Relaxed structures: Ama2 Sr2GeSe4(100) on Pnnm PtO2(010)

2 cells of Sr2GeSe4(100) on 6 of PtO2(010), with [001] along [102]; the film is strained by +4.6% and +3.7% in the plane and −3.4% along its normal. The learned potential PET-MAD placed the film on the substrate, for up to three pairs of terminations. DFT then relaxed up to 6 Å on each side of the interface, with the rest of the substrate held and the rest of the film rigid, and the same atoms of each slab alone.

The interface (8 Ge, 120 O, 60 Pt, 32 Se and 16 Sr atoms), relaxed in r2SCAN+rVV10:
236
Lattice="6.3087 4.5014 0 -6.3087 9.0028 0 0 0 56" pbc="T T F"
O -0.002 2.664 6.853
O 3.153 2.664 6.853
O -3.156 7.165 6.853
O -0.002 7.165 6.853
O 3.153 7.165 6.853
O -0.002 11.667 6.853
Pt 1.575 2.214 7.942
Pt -1.58 6.716 7.942
Pt 1.575 6.716 7.942
Pt 4.729 6.716 7.942
Pt -1.58 11.217 7.942
Pt 1.575 11.217 7.942
O -0.003 1.612 9.025
O -1.579 3.913 8.99
O 1.575 3.913 8.99
O 4.73 3.914 8.99
O -3.157 6.113 9.025
O -0.003 6.113 9.025
O 3.152 6.113 9.025
O -4.733 8.415 8.99
O -1.579 8.415 8.99
O 1.575 8.415 8.99
O -3.157 10.615 9.025
O -0.003 10.615 9.025
Pt -0.002 0.003 10.156
Pt -3.156 4.504 10.156
Pt -0.002 4.504 10.156
Pt 3.152 4.504 10.156
Pt -3.156 9.005 10.156
Pt -0.002 9.005 10.156
O -1.579 5.134 11.239
O 1.576 5.134 11.239
O 4.73 5.134 11.239
O -4.733 9.635 11.239
O -1.579 9.635 11.239
O 1.576 9.635 11.239
O 0 2.891 11.325
O 3.154 2.891 11.325
O -3.155 7.392 11.325
O 0 7.392 11.325
O 3.154 7.392 11.325
O 0 11.894 11.325
Pt -1.577 2.251 12.401
Pt 1.577 2.251 12.401
Pt -4.732 6.752 12.401
Pt -1.577 6.752 12.401
Pt 1.577 6.752 12.401
Pt -1.577 11.254 12.401
O 0 1.621 13.486
O -3.154 6.123 13.486
O 0 6.123 13.486
O 3.154 6.123 13.486
O -3.154 10.624 13.486
O 0 10.624 13.486
O -1.577 3.872 13.579
O 1.577 3.872 13.579
O 4.732 3.872 13.579
O -4.732 8.374 13.579
O -1.577 8.374 13.579
O 1.577 8.374 13.579
Pt 0 0 14.664
Pt -3.154 4.501 14.664
Pt 0 4.501 14.664
Pt 3.154 4.501 14.664
Pt -3.154 9.003 14.664
Pt 0 9.003 14.664
O -1.577 5.131 15.749
O 1.577 5.131 15.749
O 4.732 5.131 15.749
O -4.732 9.632 15.749
O -1.577 9.632 15.749
O 1.577 9.632 15.749
O 0 2.88 15.842
O 3.154 2.88 15.842
O -3.154 7.381 15.842
O 0 7.381 15.842
O 3.154 7.381 15.842
O 0 11.883 15.842
Pt -1.577 2.251 16.926
Pt 1.577 2.251 16.926
Pt -4.732 6.752 16.926
Pt -1.577 6.752 16.926
Pt 1.577 6.752 16.926
Pt -1.577 11.254 16.926
O 0 1.621 18.011
O -3.154 6.123 18.011
O 0 6.123 18.011
O 3.154 6.123 18.011
O -3.154 10.624 18.011
O 0 10.624 18.011
O -1.577 3.872 18.104
O 1.577 3.872 18.104
O 4.732 3.872 18.104
O -4.732 8.374 18.104
O -1.577 8.374 18.104
O 1.577 8.374 18.104
Pt 0 0 19.189
Pt -3.154 4.501 19.189
Pt 0 4.501 19.189
Pt 3.154 4.501 19.189
Pt -3.154 9.003 19.189
Pt 0 9.003 19.189
O -1.577 5.131 20.273
O 1.577 5.131 20.273
O 4.732 5.131 20.273
O -4.732 9.632 20.273
O -1.577 9.632 20.273
O 1.577 9.632 20.273
O 0 2.88 20.367
O 3.154 2.88 20.367
O -3.154 7.381 20.367
O 0 7.381 20.367
O 3.154 7.381 20.367
O 0 11.883 20.367
Pt -1.577 2.251 21.451
Pt 1.577 2.251 21.451
Pt -4.732 6.752 21.451
Pt -1.577 6.752 21.451
Pt 1.577 6.752 21.451
Pt -1.577 11.254 21.451
O 0 1.621 22.536
O -3.154 6.123 22.536
O 0 6.123 22.536
O 3.154 6.123 22.536
O -3.154 10.624 22.536
O 0 10.624 22.536
O -1.577 3.872 22.629
O 1.577 3.872 22.629
O 4.732 3.872 22.629
O -4.732 8.374 22.629
O -1.577 8.374 22.629
O 1.577 8.374 22.629
Pt -3.159 4.52 23.702
Pt 0.003 4.509 23.697
Pt 3.151 4.5 23.696
Pt -6.302 9.002 23.697
Pt -3.143 8.997 23.717
Pt -0.006 9.01 23.719
O 0.025 2.889 24.838
O 1.572 5.136 24.771
O 4.731 5.128 24.762
O -1.574 5.188 24.751
O 3.126 7.394 24.83
O -4.726 9.615 24.782
O -1.571 9.661 24.791
O 1.574 9.678 24.787
O 3.164 2.892 24.865
O -3.123 7.397 24.932
O -0.034 7.404 24.925
O 0.025 11.909 24.878
Pt 1.603 2.249 25.924
Pt 4.715 6.773 25.874
Pt -4.725 6.797 26
Pt -1.58 6.766 26.041
Pt 1.579 6.762 25.951
Pt -1.56 11.311 25.962
O -1.599 3.947 26.945
O -0.014 1.693 26.994
O 3.164 6.155 26.971
O -3.13 10.667 27.037
O 1.606 3.798 27.113
O 4.747 3.919 27.133
O 1.614 8.337 27.114
O -0.004 10.74 27.057
O -3.199 6.143 27.151
O 0.061 6.136 27.157
O -1.586 8.407 27.185
O -4.683 8.358 27.26
Pt 0.044 0.067 28.195
Pt -0.049 4.263 28.153
Pt 3.138 4.39 28.242
Pt 3.197 8.832 28.209
Pt 0.043 8.957 28.226
Pt -3.095 9.051 28.35
O 4.712 5.327 29.217
O -4.744 9.861 29.246
O -1.529 4.964 29.296
O -1.423 9.763 29.315
O 1.495 4.751 29.423
O 1.598 9.175 29.447
Se -1.66 2.677 29.553
Sr 0.091 6.62 30.118
Se -3.107 7.453 30.143
Sr 1.449 2.703 30.783
Sr 0.555 10.515 31.209
Ge -2.607 8.69 32.19
Se -2.364 11.043 32.157
Se -2.929 4.376 32.349
Se -0.625 1.085 32.519
Ge 3.682 6.665 32.726
Se -0.434 7.938 32.725
Se 1.995 5.282 33.389
Se -4.193 7.813 33.682
Sr 4.541 3.753 34.768
Sr -1.778 6.08 34.781
Se -0.885 3.179 35.462
Se -0.885 9.931 35.462
Se 2.572 3.594 37.366
Ge 0.227 4.014 37.365
Se -3.737 5.845 37.366
Se -0.041 6.393 37.367
Sr 2.911 7.133 37.368
Sr -3.397 9.384 37.368
Ge 0.227 10.766 37.365
Se -0.041 13.145 37.367
Se -0.887 3.179 39.268
Se -0.887 9.932 39.268
Sr 4.5 4.002 39.855
Sr -1.809 6.253 39.855
Se 1.925 5.908 40.433
Se -4.384 8.158 40.433
Sr 0.567 3.707 42.334
Se -2.847 4.551 42.337
Se 5.219 5.643 42.338
Ge 3.067 6.69 42.338
Se -1.09 7.894 42.338
Ge -3.242 8.941 42.338
Sr 0.567 10.459 42.334
Se -2.847 11.303 42.337
Se 1.923 5.902 44.24
Se -4.386 8.153 44.24
Sr 4.409 3.986 44.815
Sr -1.673 6.353 44.926
Se -0.996 3.348 45.28
Se -0.727 9.945 45.375
Sr 2.573 7.591 46.846
Sr -3.234 9.286 47.142
Se 0.036 13.344 47.139
Se 2.296 3.32 47.302
Ge 0.254 10.971 47.292
Ge -0.035 3.927 47.355
Se -3.737 6.105 47.486
Se -0.097 6.26 47.659
Se -1.412 2.859 48.975
Sr 4.365 4.289 49.245
Se -1.028 10.336 49.164

The strained slab of Ama2 Sr2GeSe4(100) alone (8 Ge, 32 Se and 16 Sr atoms), relaxed in r2SCAN+rVV10:
56
Lattice="6.3087 4.5014 0 -6.3087 9.0028 0 0 0 32" pbc="T T F"
Sr -1.583 6.431 6.566
Se -4.064 8.234 6.709
Se 1.469 5.858 6.859
Se 5.102 5.905 8.218
Se -2.617 11.534 8.395
Se -3.107 4.7 8.519
Ge 2.938 6.785 8.494
Ge -3.024 9.211 8.583
Se -0.848 8.23 8.713
Sr 0.567 10.954 8.709
Sr 0.845 3.602 8.968
Se -4.29 8.581 10.504
Se 2.029 6.099 10.565
Sr 4.624 4.388 10.94
Sr -1.818 6.492 11.029
Se -0.879 3.497 11.622
Se -0.879 10.249 11.622
Se 2.579 3.912 13.526
Ge 0.234 4.332 13.525
Se -3.73 6.163 13.526
Se -0.034 6.711 13.528
Sr 2.918 7.451 13.528
Sr -3.391 9.702 13.528
Ge 0.234 11.084 13.525
Se -0.034 13.463 13.528
Se -0.88 3.497 15.428
Se -0.88 10.25 15.428
Sr 4.506 4.32 16.016
Sr -1.802 6.571 16.016
Se 1.932 6.226 16.593
Se -4.377 8.476 16.593
Se 3.468 2.618 18.497
Sr 0.574 4.025 18.494
Se -2.84 4.869 18.497
Se 5.226 5.961 18.498
Ge 3.074 7.008 18.498
Se -1.083 8.212 18.498
Ge -3.235 9.259 18.498
Sr 0.574 10.777 18.494
Se 1.93 6.22 20.4
Se -4.379 8.471 20.4
Sr 4.416 4.304 20.975
Sr -1.666 6.671 21.086
Se -0.989 3.666 21.44
Se -0.72 10.263 21.535
Sr 2.58 7.909 23.006
Se 0.043 0.158 23.299
Sr -3.227 9.604 23.302
Se 2.303 3.638 23.462
Ge -0.029 4.245 23.515
Ge 0.26 11.289 23.452
Se -3.73 6.423 23.646
Se -0.09 6.578 23.819
Se -1.405 3.177 25.135
Se -1.021 10.654 25.324
Sr 4.371 4.607 25.405
